Relaxed structures from a DFT study of these cases:
- the reaction PhSH → S* + C6H5* + H* (in which further bonds part too; PhSH = benzenethiol) on bare Ru(0001)
- the reaction PhSH → SPh* + H* (by S-H scission; PhSH = benzenethiol) on bare Ru(0001)
- benzenethiol adsorbed on bare Ru(0001)

They can include metastable forms and reference structures, such as a clean host or a free molecule. Learned potentials proposed many of the starting structures, and made any amorphous part.

A slab (C6H6Ru64S), relaxed in r2SCAN+rVV10 with the first 32 atoms held:
77
Lattice="10.788 0 0 -5.394 9.3427 0 0 0 27.5" pbc="T T F"
Ru 0 1.557 6
Ru 2.697 1.557 6
Ru 5.394 1.557 6
Ru 8.091 1.557 6
Ru -1.348 3.893 6
Ru 1.348 3.893 6
Ru 4.045 3.893 6
Ru 6.743 3.893 6
Ru -2.697 6.228 6
Ru 0 6.228 6
Ru 2.697 6.228 6
Ru 5.394 6.228 6
Ru -4.045 8.564 6
Ru -1.348 8.564 6
Ru 1.348 8.564 6
Ru 4.045 8.564 6
Ru 1.348 0.779 8.126
Ru 4.045 0.779 8.126
Ru 6.743 0.779 8.126
Ru 9.44 0.779 8.126
Ru 0 3.114 8.126
Ru 2.697 3.114 8.126
Ru 5.394 3.114 8.126
Ru 8.091 3.114 8.126
Ru -1.348 5.45 8.126
Ru 1.348 5.45 8.126
Ru 4.045 5.45 8.126
Ru 6.743 5.45 8.126
Ru -2.697 7.786 8.126
Ru 0 7.786 8.126
Ru 2.697 7.786 8.126
Ru 5.394 7.786 8.126
Ru -1.355 3.889 10.246
Ru 1.351 3.889 10.246
Ru 5.392 6.208 10.217
Ru -4.031 8.569 10.234
Ru 4.026 8.568 10.234
Ru -0.002 1.561 10.252
Ru 2.699 1.562 10.258
Ru 5.392 1.552 10.272
Ru 8.085 1.563 10.257
Ru 4.043 3.893 10.255
Ru 6.741 3.891 10.256
Ru -2.702 6.234 10.258
Ru -0.002 6.227 10.256
Ru 2.696 6.236 10.258
Ru -1.354 8.567 10.259
Ru 1.35 8.567 10.26
Ru 4.054 0.782 12.301
Ru 6.73 0.783 12.303
Ru 2.68 3.108 12.296
Ru 5.389 3.075 12.309
Ru 8.104 3.107 12.297
Ru -0.004 3.163 12.305
Ru -1.323 5.439 12.291
Ru 1.315 5.438 12.292
Ru 4.011 5.438 12.348
Ru -2.652 7.795 12.319
Ru -0.004 7.78 12.298
Ru 2.645 7.795 12.318
Ru 5.389 7.79 12.257
Ru 1.349 0.824 12.357
Ru 9.432 0.822 12.357
Ru 6.769 5.436 12.352
S -0.002 0.297 14.21
C 4.15 7.13 14.35
C 6.64 7.132 14.342
C 5.393 7.859 14.375
C 5.397 4.992 14.482
C 4.145 5.694 14.497
C 6.646 5.697 14.499
H -3.229 7.679 14.585
H 3.23 7.675 14.593
H 5.398 3.95 14.794
H 3.276 5.218 14.935
H 7.518 5.224 14.936
H -0.004 0.784 15.5

A slab (C6H6Ru64S), relaxed in r2SCAN+rVV10 with the first 32 atoms held:
77
Lattice="10.788 0 0 -5.394 9.3427 0 0 0 27.5" pbc="T T F"
Ru 0 1.557 6
Ru 2.697 1.557 6
Ru 5.394 1.557 6
Ru 8.091 1.557 6
Ru -1.348 3.893 6
Ru 1.348 3.893 6
Ru 4.045 3.893 6
Ru 6.743 3.893 6
Ru -2.697 6.228 6
Ru 0 6.228 6
Ru 2.697 6.228 6
Ru 5.394 6.228 6
Ru -4.045 8.564 6
Ru -1.348 8.564 6
Ru 1.348 8.564 6
Ru 4.045 8.564 6
Ru 1.348 0.779 8.126
Ru 4.045 0.779 8.126
Ru 6.743 0.779 8.126
Ru 9.44 0.779 8.126
Ru 0 3.114 8.126
Ru 2.697 3.114 8.126
Ru 5.394 3.114 8.126
Ru 8.091 3.114 8.126
Ru -1.348 5.45 8.126
Ru 1.348 5.45 8.126
Ru 4.045 5.45 8.126
Ru 6.743 5.45 8.126
Ru -2.697 7.786 8.126
Ru 0 7.786 8.126
Ru 2.697 7.786 8.126
Ru 5.394 7.786 8.126
Ru 2.686 1.543 10.244
Ru 5.389 1.557 10.249
Ru 8.091 1.554 10.242
Ru 1.338 3.888 10.236
Ru 4.043 3.899 10.247
Ru -0.016 6.234 10.239
Ru 2.707 6.232 10.239
Ru 5.382 6.227 10.242
Ru 1.345 8.565 10.246
Ru -0.007 1.563 10.253
Ru -1.347 3.891 10.25
Ru 6.738 3.895 10.259
Ru -2.709 6.23 10.265
Ru -4.053 8.555 10.266
Ru -1.353 8.566 10.257
Ru 4.045 8.568 10.254
Ru 1.337 0.729 12.297
Ru 4.059 0.74 12.285
Ru 6.73 0.807 12.295
Ru 9.429 0.79 12.3
Ru 2.715 3.056 12.34
Ru 5.428 3.108 12.29
Ru 8.078 3.102 12.301
Ru 6.727 5.445 12.299
Ru -1.392 5.477 12.293
Ru 1.305 5.463 12.334
Ru -2.706 7.788 12.306
Ru -0.047 7.825 12.292
Ru 5.393 7.781 12.296
Ru -0.007 3.123 12.361
Ru 4.034 5.406 12.362
Ru 2.682 7.826 12.354
C 3.218 4.876 14.405
C 1.955 5.608 14.427
C 1.824 2.777 14.465
C 3.09 3.423 14.485
C 0.569 3.512 14.453
C 0.684 4.968 14.462
S 2.041 7.389 14.58
H 1.787 1.733 14.77
H 3.951 2.864 14.839
H -0.178 5.548 14.784
H -0.257 3.084 15.017
H 4.053 5.315 14.954
H 3.126 7.436 15.406

A slab (C6H6Ru64S), relaxed in r2SCAN+rVV10 with the first 32 atoms held:
77
Lattice="10.788 0 0 -5.394 9.3427 0 0 0 27.5" pbc="T T F"
Ru 0 1.557 6
Ru 2.697 1.557 6
Ru 5.394 1.557 6
Ru 8.091 1.557 6
Ru -1.348 3.893 6
Ru 1.348 3.893 6
Ru 4.045 3.893 6
Ru 6.743 3.893 6
Ru -2.697 6.228 6
Ru 0 6.228 6
Ru 2.697 6.228 6
Ru 5.394 6.228 6
Ru -4.045 8.564 6
Ru -1.348 8.564 6
Ru 1.348 8.564 6
Ru 4.045 8.564 6
Ru 1.348 0.779 8.126
Ru 4.045 0.779 8.126
Ru 6.743 0.779 8.126
Ru 9.44 0.779 8.126
Ru 0 3.114 8.126
Ru 2.697 3.114 8.126
Ru 5.394 3.114 8.126
Ru 8.091 3.114 8.126
Ru -1.348 5.45 8.126
Ru 1.348 5.45 8.126
Ru 4.045 5.45 8.126
Ru 6.743 5.45 8.126
Ru -2.697 7.786 8.126
Ru 0 7.786 8.126
Ru 2.697 7.786 8.126
Ru 5.394 7.786 8.126
Ru 8.092 1.554 10.245
Ru 1.344 3.9 10.242
Ru 6.738 3.871 10.231
Ru -2.68 6.242 10.233
Ru 5.378 6.24 10.22
Ru -0.01 1.556 10.251
Ru 2.691 1.56 10.256
Ru 5.395 1.558 10.259
Ru -1.355 3.897 10.253
Ru 4.047 3.891 10.255
Ru 0.006 6.229 10.251
Ru 2.693 6.23 10.251
Ru -4.046 8.563 10.26
Ru -1.353 8.564 10.259
Ru 1.343 8.57 10.268
Ru 4.042 8.568 10.258
Ru 6.746 5.45 12.241
Ru 1.352 0.813 12.293
Ru 4.038 0.781 12.297
Ru 6.736 0.767 12.296
Ru 9.429 0.807 12.297
Ru 0.032 3.088 12.303
Ru 2.66 3.104 12.288
Ru 5.37 3.074 12.315
Ru 1.344 5.435 12.316
Ru 4.011 5.434 12.339
Ru -2.68 7.832 12.313
Ru 0.002 7.821 12.324
Ru 2.673 7.817 12.302
Ru 8.122 3.126 12.353
Ru -1.351 5.408 12.396
Ru 5.387 7.823 12.352
H 0.012 6.253 13.374
S -2.446 4.463 14.315
C 5.521 4.696 14.32
C 6.786 5.384 14.339
C 6.787 6.823 14.345
C 4.283 5.419 14.491
C 4.318 6.852 14.49
C 5.561 7.565 14.507
H 5.526 3.622 14.558
H -3.058 7.33 14.585
H 3.421 7.383 14.801
H 3.433 4.91 14.929
H 5.6 8.553 14.95

A slab (C6H6Ru64S), relaxed in r2SCAN+rVV10 with the first 32 atoms held:
77
Lattice="10.788 0 0 -5.394 9.3427 0 0 0 27.5" pbc="T T F"
Ru 0 1.557 6
Ru 2.697 1.557 6
Ru 5.394 1.557 6
Ru 8.091 1.557 6
Ru -1.348 3.893 6
Ru 1.348 3.893 6
Ru 4.045 3.893 6
Ru 6.743 3.893 6
Ru -2.697 6.228 6
Ru 0 6.228 6
Ru 2.697 6.228 6
Ru 5.394 6.228 6
Ru -4.045 8.564 6
Ru -1.348 8.564 6
Ru 1.348 8.564 6
Ru 4.045 8.564 6
Ru 1.348 0.779 8.126
Ru 4.045 0.779 8.126
Ru 6.743 0.779 8.126
Ru 9.44 0.779 8.126
Ru 0 3.114 8.126
Ru 2.697 3.114 8.126
Ru 5.394 3.114 8.126
Ru 8.091 3.114 8.126
Ru -1.348 5.45 8.126
Ru 1.348 5.45 8.126
Ru 4.045 5.45 8.126
Ru 6.743 5.45 8.126
Ru -2.697 7.786 8.126
Ru 0 7.786 8.126
Ru 2.697 7.786 8.126
Ru 5.394 7.786 8.126
Ru -1.351 3.887 10.241
Ru -2.705 6.226 10.248
Ru 0.002 6.227 10.247
Ru 4.044 8.565 10.226
Ru -0.001 1.554 10.252
Ru 2.691 1.555 10.265
Ru 5.393 1.556 10.267
Ru 8.086 1.553 10.252
Ru 1.344 3.895 10.253
Ru 4.043 3.878 10.25
Ru 6.742 3.896 10.254
Ru 2.694 6.23 10.251
Ru 5.393 6.228 10.25
Ru -4.051 8.565 10.255
Ru -1.351 8.557 10.257
Ru 1.347 8.566 10.253
Ru 1.374 0.804 12.322
Ru 4.04 0.771 12.299
Ru 6.708 0.805 12.319
Ru 2.672 3.092 12.295
Ru 5.412 3.09 12.295
Ru 0.014 3.157 12.292
Ru 8.07 3.157 12.291
Ru -1.354 5.45 12.303
Ru 1.303 5.437 12.29
Ru 4.034 5.392 12.34
Ru 6.784 5.433 12.294
Ru -2.666 7.774 12.294
Ru -0.035 7.771 12.294
Ru 2.661 7.782 12.325
Ru 5.426 7.778 12.333
Ru 9.432 0.831 12.366
C 8.228 0.087 14.408
C 10.692 0.092 14.398
C 9.458 0.815 14.509
C 4.071 7.304 14.495
C 2.809 7.983 14.473
C 5.325 7.992 14.485
H 0.825 0.62 14.662
H 7.305 0.61 14.675
S 4.136 5.541 14.682
H 9.457 1.829 14.891
H 1.937 7.497 14.899
H 6.197 7.506 14.907
H 2.861 5.404 15.13

A slab (C6H6Ru64S), relaxed in r2SCAN+rVV10 with the first 32 atoms held:
77
Lattice="10.788 0 0 -5.394 9.3427 0 0 0 27.5" pbc="T T F"
Ru 0 1.557 6
Ru 2.697 1.557 6
Ru 5.394 1.557 6
Ru 8.091 1.557 6
Ru -1.348 3.893 6
Ru 1.348 3.893 6
Ru 4.045 3.893 6
Ru 6.743 3.893 6
Ru -2.697 6.228 6
Ru 0 6.228 6
Ru 2.697 6.228 6
Ru 5.394 6.228 6
Ru -4.045 8.564 6
Ru -1.348 8.564 6
Ru 1.348 8.564 6
Ru 4.045 8.564 6
Ru 1.348 0.779 8.126
Ru 4.045 0.779 8.126
Ru 6.743 0.779 8.126
Ru 9.44 0.779 8.126
Ru 0 3.114 8.126
Ru 2.697 3.114 8.126
Ru 5.394 3.114 8.126
Ru 8.091 3.114 8.126
Ru -1.348 5.45 8.126
Ru 1.348 5.45 8.126
Ru 4.045 5.45 8.126
Ru 6.743 5.45 8.126
Ru -2.697 7.786 8.126
Ru 0 7.786 8.126
Ru 2.697 7.786 8.126
Ru 5.394 7.786 8.126
Ru 8.092 1.552 10.248
Ru 1.341 3.903 10.247
Ru 6.738 3.872 10.231
Ru -2.683 6.243 10.238
Ru 5.376 6.24 10.221
Ru -0.01 1.557 10.252
Ru 2.69 1.562 10.256
Ru 5.396 1.558 10.255
Ru -1.356 3.897 10.253
Ru 4.045 3.893 10.256
Ru 0 6.229 10.255
Ru 2.688 6.232 10.253
Ru -4.047 8.565 10.252
Ru -1.354 8.56 10.265
Ru 1.35 8.573 10.253
Ru 4.042 8.567 10.258
Ru 6.738 5.446 12.244
Ru 1.353 0.809 12.294
Ru 4.035 0.797 12.297
Ru 6.732 0.769 12.293
Ru 9.429 0.803 12.298
Ru 0.033 3.102 12.305
Ru 2.664 3.097 12.288
Ru 5.37 3.073 12.314
Ru 1.324 5.434 12.297
Ru -2.676 7.845 12.332
Ru 0.022 7.813 12.316
Ru 2.659 7.804 12.302
Ru 5.39 7.818 12.348
Ru 8.122 3.121 12.354
Ru -1.345 5.397 12.408
Ru 4.002 5.435 12.35
H -1.271 7.025 13.348
S -2.467 4.447 14.318
C 5.504 4.659 14.315
C 6.757 5.371 14.341
C 6.73 6.809 14.384
H 5.529 3.583 14.542
C 4.254 5.355 14.5
C 4.257 6.786 14.487
C 5.486 7.525 14.509
H -3.141 7.335 14.653
H 3.348 7.302 14.791
H 3.412 4.824 14.927
H 5.496 8.515 14.95

A slab (C6H6Ru64S), relaxed in r2SCAN+rVV10 with the first 32 atoms held:
77
Lattice="10.788 0 0 -5.394 9.3427 0 0 0 27.5" pbc="T T F"
Ru 0 1.557 6
Ru 2.697 1.557 6
Ru 5.394 1.557 6
Ru 8.091 1.557 6
Ru -1.348 3.893 6
Ru 1.348 3.893 6
Ru 4.045 3.893 6
Ru 6.743 3.893 6
Ru -2.697 6.228 6
Ru 0 6.228 6
Ru 2.697 6.228 6
Ru 5.394 6.228 6
Ru -4.045 8.564 6
Ru -1.348 8.564 6
Ru 1.348 8.564 6
Ru 4.045 8.564 6
Ru 1.348 0.779 8.126
Ru 4.045 0.779 8.126
Ru 6.743 0.779 8.126
Ru 9.44 0.779 8.126
Ru 0 3.114 8.126
Ru 2.697 3.114 8.126
Ru 5.394 3.114 8.126
Ru 8.091 3.114 8.126
Ru -1.348 5.45 8.126
Ru 1.348 5.45 8.126
Ru 4.045 5.45 8.126
Ru 6.743 5.45 8.126
Ru -2.697 7.786 8.126
Ru 0 7.786 8.126
Ru 2.697 7.786 8.126
Ru 5.394 7.786 8.126
Ru -0.008 1.541 10.234
Ru 5.388 1.565 10.246
Ru -1.37 3.905 10.216
Ru 1.358 3.908 10.234
Ru -1.358 8.565 10.246
Ru 2.696 1.558 10.252
Ru 8.093 1.558 10.258
Ru 4.049 3.895 10.256
Ru 6.738 3.896 10.257
Ru -2.701 6.231 10.257
Ru 0.001 6.226 10.257
Ru 2.694 6.226 10.259
Ru 5.385 6.234 10.272
Ru -4.046 8.56 10.257
Ru 1.344 8.567 10.257
Ru 4.046 8.568 10.259
Ru 9.415 0.734 12.319
Ru 4.081 0.758 12.304
Ru 6.713 0.761 12.292
Ru -0.002 3.115 12.252
Ru 5.376 3.106 12.296
Ru 1.374 5.492 12.319
Ru 4.049 5.46 12.302
Ru 6.703 5.472 12.309
Ru -2.699 7.805 12.296
Ru 0 7.821 12.291
Ru 2.689 7.79 12.297
Ru 5.388 7.778 12.302
Ru 1.378 0.758 12.358
Ru 2.73 3.1 12.358
Ru 8.057 3.098 12.354
Ru -1.35 5.486 12.352
S 1.594 2.195 14.208
C -1.203 2.369 14.342
C 0.041 4.529 14.338
C 0.05 3.086 14.367
C 8.34 3.081 14.504
C -2.432 4.514 14.493
C -1.2 5.249 14.501
H 9.601 1.3 14.587
H 0.973 5.053 14.584
H 7.452 5.035 14.803
H 7.494 2.561 14.938
H -1.177 6.241 14.935
H 2.012 1.952 15.499

A slab (C6H6Ru64S), relaxed in r2SCAN+rVV10 with the first 32 atoms held:
77
Lattice="10.788 0 0 -5.394 9.3427 0 0 0 27.5" pbc="T T F"
Ru 0 1.557 6
Ru 2.697 1.557 6
Ru 5.394 1.557 6
Ru 8.091 1.557 6
Ru -1.348 3.893 6
Ru 1.348 3.893 6
Ru 4.045 3.893 6
Ru 6.743 3.893 6
Ru -2.697 6.228 6
Ru 0 6.228 6
Ru 2.697 6.228 6
Ru 5.394 6.228 6
Ru -4.045 8.564 6
Ru -1.348 8.564 6
Ru 1.348 8.564 6
Ru 4.045 8.564 6
Ru 1.348 0.779 8.126
Ru 4.045 0.779 8.126
Ru 6.743 0.779 8.126
Ru 9.44 0.779 8.126
Ru 0 3.114 8.126
Ru 2.697 3.114 8.126
Ru 5.394 3.114 8.126
Ru 8.091 3.114 8.126
Ru -1.348 5.45 8.126
Ru 1.348 5.45 8.126
Ru 4.045 5.45 8.126
Ru 6.743 5.45 8.126
Ru -2.697 7.786 8.126
Ru 0 7.786 8.126
Ru 2.697 7.786 8.126
Ru 5.394 7.786 8.126
Ru -0.005 1.562 10.237
Ru 5.399 1.56 10.23
Ru 4.046 3.894 10.233
Ru -2.702 6.219 10.243
Ru 2.692 6.227 10.245
Ru -4.058 8.573 10.241
Ru -1.345 8.559 10.238
Ru 1.341 8.565 10.236
Ru 2.686 1.561 10.255
Ru 8.089 1.557 10.256
Ru -1.349 3.888 10.265
Ru 1.348 3.889 10.255
Ru 6.741 3.893 10.257
Ru 0.007 6.236 10.264
Ru 5.388 6.235 10.258
Ru 4.047 8.566 10.257
Ru 4.057 0.795 12.334
Ru 6.775 0.784 12.281
Ru 9.409 0.78 12.292
Ru -0.03 3.119 12.291
Ru 5.415 3.138 12.283
Ru 8.078 3.108 12.297
Ru -1.345 5.409 12.288
Ru 6.736 5.435 12.287
Ru 1.335 5.461 12.296
Ru 4.047 5.468 12.309
Ru -2.699 7.73 12.291
Ru 2.674 7.797 12.32
Ru 5.377 7.782 12.312
Ru 1.322 0.791 12.402
Ru 2.706 3.151 12.382
Ru -0.018 7.786 12.389
H 4.038 7.003 13.395
S -1.444 7.85 14.313
C 3.371 0.211 14.373
C 1.928 0.418 14.495
C 4.269 1.313 14.46
C 1.421 1.744 14.537
C 3.725 2.66 14.493
C 2.321 2.884 14.537
H 5.29 1.157 14.791
H 4.386 3.461 14.813
H 0.414 1.9 14.909
H 1.953 3.822 14.936
H -4.059 8.944 14.89

A slab (C6H6Ru64S), relaxed in r2SCAN+rVV10 with the first 32 atoms held:
77
Lattice="10.788 0 0 -5.394 9.3427 0 0 0 27.5" pbc="T T F"
Ru 0 1.557 6
Ru 2.697 1.557 6
Ru 5.394 1.557 6
Ru 8.091 1.557 6
Ru -1.348 3.893 6
Ru 1.348 3.893 6
Ru 4.045 3.893 6
Ru 6.743 3.893 6
Ru -2.697 6.228 6
Ru 0 6.228 6
Ru 2.697 6.228 6
Ru 5.394 6.228 6
Ru -4.045 8.564 6
Ru -1.348 8.564 6
Ru 1.348 8.564 6
Ru 4.045 8.564 6
Ru 1.348 0.779 8.126
Ru 4.045 0.779 8.126
Ru 6.743 0.779 8.126
Ru 9.44 0.779 8.126
Ru 0 3.114 8.126
Ru 2.697 3.114 8.126
Ru 5.394 3.114 8.126
Ru 8.091 3.114 8.126
Ru -1.348 5.45 8.126
Ru 1.348 5.45 8.126
Ru 4.045 5.45 8.126
Ru 6.743 5.45 8.126
Ru -2.697 7.786 8.126
Ru 0 7.786 8.126
Ru 2.697 7.786 8.126
Ru 5.394 7.786 8.126
Ru 5.389 1.552 10.247
Ru 8.09 1.556 10.246
Ru 1.345 3.884 10.216
Ru 6.739 3.892 10.25
Ru -2.697 6.233 10.236
Ru 5.394 6.231 10.246
Ru -1.36 8.578 10.241
Ru 1.346 8.574 10.213
Ru 4.051 8.577 10.238
Ru -0.007 1.565 10.266
Ru 2.698 1.564 10.262
Ru -1.347 3.9 10.262
Ru 4.04 3.897 10.267
Ru 0.015 6.215 10.276
Ru 2.672 6.218 10.271
Ru -4.048 8.549 10.254
Ru 1.343 0.733 12.289
Ru 4.003 0.812 12.303
Ru 6.741 0.799 12.345
Ru 9.471 0.81 12.305
Ru 5.38 3.118 12.312
Ru 8.107 3.132 12.292
Ru -1.412 5.44 12.293
Ru 4.086 5.453 12.306
Ru 6.758 5.457 12.322
Ru -2.731 7.783 12.282
Ru -0.043 7.79 12.317
Ru 2.729 7.787 12.302
Ru 5.416 7.793 12.282
Ru -0.074 3.079 12.367
Ru 2.744 3.075 12.358
Ru 1.344 5.515 12.556
H 5.415 4.672 13.402
S 1.341 3.729 14.038
C 1.343 6.956 14.024
C 0.094 7.6 14.421
C 2.581 7.632 14.407
C 6.706 0.437 14.524
C 0.087 9.027 14.516
C 2.551 9.06 14.514
H 4.568 0.187 14.833
H 8.847 0.241 14.831
H -0.736 7.017 14.805
H 3.423 7.07 14.797
H 6.692 1.441 14.935
